Relaxed structures from a DFT study of atomic N adsorbed on Rh(111) precovered with 4.0 C per nm²

They can include metastable forms and reference structures, such as a clean host or a free molecule. Learned potentials proposed many of the starting structures, and made any amorphous part.

A slab (C4NRh64), relaxed in rev-vdW-DF2 with the first 32 atoms held:
69
Lattice="10.7803 0 0 -5.3901 9.336 0 0 0 20" pbc="T T F"
Rh 0 1.556 6
Rh 2.695 1.556 6
Rh 5.39 1.556 6
Rh 8.085 1.556 6
Rh -1.347 3.89 6
Rh 1.347 3.89 6
Rh 4.043 3.89 6
Rh 6.738 3.89 6
Rh -2.695 6.224 6
Rh 0 6.224 6
Rh 2.695 6.224 6
Rh 5.39 6.224 6
Rh -4.043 8.558 6
Rh -1.348 8.558 6
Rh 1.348 8.558 6
Rh 4.043 8.558 6
Rh 1.347 0.778 8.2
Rh 4.043 0.778 8.2
Rh 6.738 0.778 8.2
Rh 9.433 0.778 8.2
Rh 0 3.112 8.2
Rh 2.695 3.112 8.2
Rh 5.39 3.112 8.2
Rh 8.085 3.112 8.2
Rh -1.347 5.446 8.2
Rh 1.347 5.446 8.2
Rh 4.043 5.446 8.2
Rh 6.738 5.446 8.2
Rh -2.695 7.78 8.2
Rh 0 7.78 8.2
Rh 2.695 7.78 8.2
Rh 5.39 7.78 8.2
Rh 1.348 2.335 10.346
Rh 6.73 7.004 10.346
Rh 0.004 0.001 10.374
Rh -1.338 2.335 10.367
Rh 4.038 2.34 10.362
Rh 6.731 2.328 10.36
Rh 0.008 4.665 10.371
Rh 2.691 4.662 10.37
Rh 5.391 4.678 10.367
Rh 8.079 4.67 10.364
Rh -1.348 7.014 10.381
Rh 1.352 7.008 10.366
Rh 4.028 7.017 10.384
Rh -2.692 9.326 10.366
Rh 0.01 9.33 10.388
Rh 2.688 9.33 10.353
Rh -1.407 3.917 12.549
Rh -1.334 8.608 12.539
Rh 2.73 1.512 12.599
Rh -0.042 1.552 12.601
Rh 8.107 1.648 12.584
Rh 1.357 3.929 12.6
Rh -2.67 6.18 12.607
Rh -0.084 6.173 12.598
Rh 2.739 6.157 12.615
Rh 5.349 6.226 12.619
Rh -4.023 8.59 12.601
Rh 4.084 8.56 12.594
Rh 5.35 1.567 12.668
Rh 4.073 3.909 12.667
Rh 6.739 3.872 12.666
Rh 1.327 8.578 12.726
C 8.202 0.122 13.634
C 1.352 2.327 13.595
C 1.309 6.859 13.626
C -4.041 7.013 13.626
N 5.397 3.113 13.79

A slab (C4NRh64), relaxed in rev-vdW-DF2 with the first 32 atoms held:
69
Lattice="10.7803 0 0 -5.3901 9.336 0 0 0 20" pbc="T T F"
Rh 0 1.556 6
Rh 2.695 1.556 6
Rh 5.39 1.556 6
Rh 8.085 1.556 6
Rh -1.347 3.89 6
Rh 1.347 3.89 6
Rh 4.043 3.89 6
Rh 6.738 3.89 6
Rh -2.695 6.224 6
Rh 0 6.224 6
Rh 2.695 6.224 6
Rh 5.39 6.224 6
Rh -4.043 8.558 6
Rh -1.348 8.558 6
Rh 1.348 8.558 6
Rh 4.043 8.558 6
Rh 1.347 0.778 8.2
Rh 4.043 0.778 8.2
Rh 6.738 0.778 8.2
Rh 9.433 0.778 8.2
Rh 0 3.112 8.2
Rh 2.695 3.112 8.2
Rh 5.39 3.112 8.2
Rh 8.085 3.112 8.2
Rh -1.347 5.446 8.2
Rh 1.347 5.446 8.2
Rh 4.043 5.446 8.2
Rh 6.738 5.446 8.2
Rh -2.695 7.78 8.2
Rh 0 7.78 8.2
Rh 2.695 7.78 8.2
Rh 5.39 7.78 8.2
Rh -0.003 0.006 10.341
Rh 4.043 2.332 10.348
Rh 1.337 7.005 10.341
Rh 2.696 0.002 10.373
Rh 1.355 2.334 10.367
Rh 6.729 2.331 10.366
Rh 9.426 2.333 10.368
Rh -2.691 4.67 10.367
Rh 0.001 4.68 10.386
Rh 2.683 4.667 10.377
Rh 5.387 4.663 10.359
Rh -1.343 6.999 10.353
Rh 4.042 7.007 10.373
Rh 6.73 7.013 10.37
Rh -0.001 9.318 10.386
Rh 2.7 9.334 10.375
Rh 1.313 3.889 12.537
Rh 5.376 6.176 12.548
Rh 5.414 1.526 12.611
Rh 0.017 1.626 12.607
Rh 2.655 1.557 12.605
Rh 4.045 3.958 12.606
Rh -2.788 6.208 12.59
Rh 2.751 6.207 12.612
Rh -4.025 8.542 12.596
Rh 4.017 8.546 12.595
Rh -1.371 8.6 12.599
Rh 1.383 8.606 12.635
Rh 8.056 1.526 12.662
Rh -1.298 3.906 12.662
Rh 6.705 3.926 12.66
Rh 0.016 6.213 12.722
C 0.003 0.029 13.604
C 4.035 2.341 13.611
C -1.502 7.052 13.633
C 8.085 3.129 13.67
N 1.484 7.05 13.705

A slab (C4NRh64), relaxed in rev-vdW-DF2 with the first 32 atoms held:
69
Lattice="10.7803 0 0 -5.3901 9.336 0 0 0 20" pbc="T T F"
Rh 0 1.556 6
Rh 2.695 1.556 6
Rh 5.39 1.556 6
Rh 8.085 1.556 6
Rh -1.347 3.89 6
Rh 1.347 3.89 6
Rh 4.043 3.89 6
Rh 6.738 3.89 6
Rh -2.695 6.224 6
Rh 0 6.224 6
Rh 2.695 6.224 6
Rh 5.39 6.224 6
Rh -4.043 8.558 6
Rh -1.348 8.558 6
Rh 1.348 8.558 6
Rh 4.043 8.558 6
Rh 1.347 0.778 8.2
Rh 4.043 0.778 8.2
Rh 6.738 0.778 8.2
Rh 9.433 0.778 8.2
Rh 0 3.112 8.2
Rh 2.695 3.112 8.2
Rh 5.39 3.112 8.2
Rh 8.085 3.112 8.2
Rh -1.347 5.446 8.2
Rh 1.347 5.446 8.2
Rh 4.043 5.446 8.2
Rh 6.738 5.446 8.2
Rh -2.695 7.78 8.2
Rh 0 7.78 8.2
Rh 2.695 7.78 8.2
Rh 5.39 7.78 8.2
Rh 1.347 7.008 10.346
Rh 6.73 7.009 10.345
Rh 0.001 0 10.376
Rh 2.691 0.001 10.363
Rh 5.396 0.002 10.363
Rh 1.337 2.335 10.36
Rh 4.041 2.349 10.379
Rh 6.741 2.335 10.36
Rh 9.43 2.334 10.402
Rh -2.692 4.665 10.361
Rh 0.003 4.665 10.359
Rh 2.695 4.668 10.369
Rh 5.399 4.669 10.372
Rh -1.351 7.019 10.378
Rh 4.041 7.008 10.365
Rh 2.698 9.334 10.373
Rh 4.039 3.936 12.538
Rh -1.352 3.969 12.525
Rh -1.352 8.606 12.527
Rh 2.741 1.534 12.608
Rh 5.329 1.537 12.61
Rh 6.74 3.945 12.6
Rh 1.344 3.95 12.596
Rh -2.65 6.197 12.614
Rh -0.063 6.199 12.615
Rh 2.742 6.214 12.606
Rh 5.329 6.211 12.614
Rh -4.004 8.584 12.597
Rh 1.305 8.588 12.592
Rh 4.037 8.572 12.637
Rh -0.027 1.559 12.789
Rh 8.099 1.557 12.79
C -4.046 7.01 13.61
C 1.333 7.012 13.604
C 1.46 2.422 13.658
C 6.608 2.418 13.664
N 9.426 0.649 13.858

A slab (C4NRh64), relaxed in rev-vdW-DF2 with the first 32 atoms held:
69
Lattice="10.7803 0 0 -5.3901 9.336 0 0 0 20" pbc="T T F"
Rh 0 1.556 6
Rh 2.695 1.556 6
Rh 5.39 1.556 6
Rh 8.085 1.556 6
Rh -1.347 3.89 6
Rh 1.347 3.89 6
Rh 4.043 3.89 6
Rh 6.738 3.89 6
Rh -2.695 6.224 6
Rh 0 6.224 6
Rh 2.695 6.224 6
Rh 5.39 6.224 6
Rh -4.043 8.558 6
Rh -1.348 8.558 6
Rh 1.348 8.558 6
Rh 4.043 8.558 6
Rh 1.347 0.778 8.2
Rh 4.043 0.778 8.2
Rh 6.738 0.778 8.2
Rh 9.433 0.778 8.2
Rh 0 3.112 8.2
Rh 2.695 3.112 8.2
Rh 5.39 3.112 8.2
Rh 8.085 3.112 8.2
Rh -1.347 5.446 8.2
Rh 1.347 5.446 8.2
Rh 4.043 5.446 8.2
Rh 6.738 5.446 8.2
Rh -2.695 7.78 8.2
Rh 0 7.78 8.2
Rh 2.695 7.78 8.2
Rh 5.39 7.78 8.2
Rh 4.043 2.341 10.345
Rh 9.426 2.34 10.344
Rh -1.365 6.998 10.349
Rh 5.389 -0.001 10.371
Rh 8.098 0.001 10.367
Rh 6.737 2.342 10.365
Rh 1.345 2.352 10.38
Rh -2.695 4.669 10.38
Rh -0.007 4.671 10.367
Rh 2.7 4.671 10.365
Rh 5.392 4.667 10.377
Rh 1.345 7.017 10.38
Rh 4.05 7 10.36
Rh 6.733 7.002 10.404
Rh -5.387 9.332 10.359
Rh -2.69 9.33 10.362
Rh 1.338 3.947 12.532
Rh -4.045 8.636 12.524
Rh 1.35 8.604 12.534
Rh 0.051 1.532 12.615
Rh 2.64 1.523 12.612
Rh 5.433 1.536 12.607
Rh 8.026 1.535 12.613
Rh -1.315 3.916 12.596
Rh 4 3.92 12.594
Rh 6.728 3.871 12.637
Rh 0.035 6.218 12.629
Rh 2.625 6.208 12.614
Rh -1.34 8.602 12.61
Rh 4.044 8.617 12.604
Rh 5.389 6.244 12.771
Rh -2.663 6.262 12.813
C -1.35 2.339 13.608
C 4.029 2.346 13.605
N -1.19 7.12 13.746
C 3.904 7.094 13.67
C 6.762 5.328 13.768
